Relaxed structures from a DFT study of these cases:
- solid Pb(C6H12NS2)2 (C6H12NS2 has SMILES CCN(C(=S)[S-])C(C)C); molecular crystal, 2 formula units per primitive cell
- gaseous Pb(C6H12NS2)2 (C6H12NS2 has SMILES CCN(C(=S)[S-])C(C)C); 2 formula units per primitive cell

They can include metastable forms, forms that only their symmetry keeps from distorting, and reference structures, such as a clean host or a free molecule. Many lattices were held, and may come from another functional.

The crystal (Pb(C6H12NS2)2), relaxed in rev-vdW-DF2 with the lattice free:
{"group": "C2/c", "cell": {"a": 22.261, "b": 9.496, "c": 8.678, "beta": 101.6}, "sites": [["C", "8f", 0.0926, 0.211, 0.5165], ["C", "8f", 0.0944, 0.4743, 0.7692], ["C", "8f", 0.1032, 0.3149, 0.7827], ["C", "8f", 0.1408, 0.2706, 0.9424], ["C", "8f", 0.1957, 0.2687, 0.6615], ["C", "8f", 0.2301, 0.1318, 0.7129], ["H", "8f", 0.0575, 0.2665, 0.77], ["H", "8f", 0.0657, 0.4964, 0.1551], ["H", "8f", 0.0712, 0.4877, 0.362], ["H", "8f", 0.1171, 0.3072, 0.0347], ["H", "8f", 0.1387, 0.4704, 0.283], ["H", "8f", 0.1451, 0.1551, 0.9523], ["H", "8f", 0.187, 0.3179, 0.9668], ["H", "8f", 0.204, 0.3015, 0.5458], ["H", "8f", 0.2124, 0.354, 0.7451], ["H", "8f", 0.2152, 0.0485, 0.6253], ["H", "8f", 0.2205, 0.3497, 0.2773], ["H", "8f", 0.2222, 0.095, 0.8273], ["N", "8f", 0.129, 0.2587, 0.6495], ["Pb", "4e", 0, 0.0337, 0.25], ["S", "8f", 0.0132, 0.2254, 0.4938], ["S", "8f", 0.1231, 0.1408, 0.3665]]}

A free molecule (12 C, 24 H, 2 N, 1 Pb and 4 S atoms), relaxed in rev-vdW-DF2:
43
pbc="F F F"
H -0.019 -4.628 -4.7
H 0.089 -2.872 -4.978
H -1.505 -3.679 -4.959
H 0.816 5.729 3.167
H 1.636 5.255 1.659
H 2.4 4.915 3.238
H -3.46 -2.447 -4.117
H -4.547 -2.761 -2.742
H -3.294 -3.946 -3.157
H -1.99 -2.08 -0.056
H -2.353 -3.723 -0.662
H -3.679 -2.584 -0.335
H 3.787 2.9 3.486
H 2.487 2.831 4.711
H 3.615 1.473 4.537
H 0.552 0.093 2.825
H 0.471 1.124 4.284
H 1.682 -0.175 4.179
H -1.19 -4.212 -2.512
H 0.424 -3.473 -2.554
H 0.533 3.304 3.778
H -0.26 3.7 2.238
H -2.876 -1.071 -2.135
H 2.802 0.968 2.278
S -1.099 0.472 -2.006
S 1.247 -1.085 -3.013
S 2.132 0.955 0.019
S 0.431 3.403 -0.216
C -0.406 -1.02 -2.569
C 1.353 2.328 0.748
N -1.176 -2.133 -2.627
N 1.458 2.523 2.083
C -0.507 -3.662 -4.5
C 1.444 4.955 2.698
C -3.513 -2.869 -3.102
C -2.649 -2.663 -0.715
C 3.058 2.24 3.978
C 1.151 0.594 3.598
C -0.585 -3.429 -2.992
C 0.717 3.612 2.738
C -2.577 -2.13 -2.148
C 2.158 1.551 2.954
Pb 1.247 1.722 -2.399

A free molecule (12 C, 24 H, 2 N, 1 Pb and 4 S atoms), relaxed in rev-vdW-DF2:
43
pbc="F F F"
H -1.45 -2.77 1.774
H -0.7 -1.444 0.85
H -0.372 -1.614 2.598
H -1.211 3.064 1.439
H -0.568 1.584 0.682
H -2.325 1.911 0.659
H 1.826 -0.888 3.425
H 3.091 -1.807 4.276
H 1.54 -2.586 3.908
H 4.049 -3.966 1.336
H 2.891 -4.491 2.593
H 4.388 -3.654 3.059
H -3.617 1.086 -1.262
H -3.883 2.845 -1.079
H -4.607 1.974 -2.445
H -1.723 3.709 -4.145
H -2.684 4.469 -2.842
H -3.5 3.557 -4.132
H 0.825 -3.786 2.158
H 0.425 -3.675 0.436
H -1.929 3.908 -0.825
H -0.179 3.648 -0.733
H 3.646 -1.589 1.888
H -2.398 1.451 -3.395
S 1 -1.97 -1.372
S 3.646 -0.972 -0.401
S 1.327 1.713 -1.438
S -0.216 0.594 -3.741
C 2.178 -1.809 -0.107
C -0.149 1.585 -2.344
N 1.901 -2.349 1.103
N -1.231 2.275 -1.913
C -0.536 -2.166 1.662
C -1.329 2.372 0.591
C 2.292 -1.879 3.523
C 3.593 -3.695 2.299
C -3.713 2.036 -1.807
C -2.602 3.585 -3.496
C 0.646 -3.079 1.335
C -1.153 3.135 -0.722
C 2.899 -2.335 2.198
C -2.492 2.29 -2.689
Pb 2.405 -0.265 -2.904
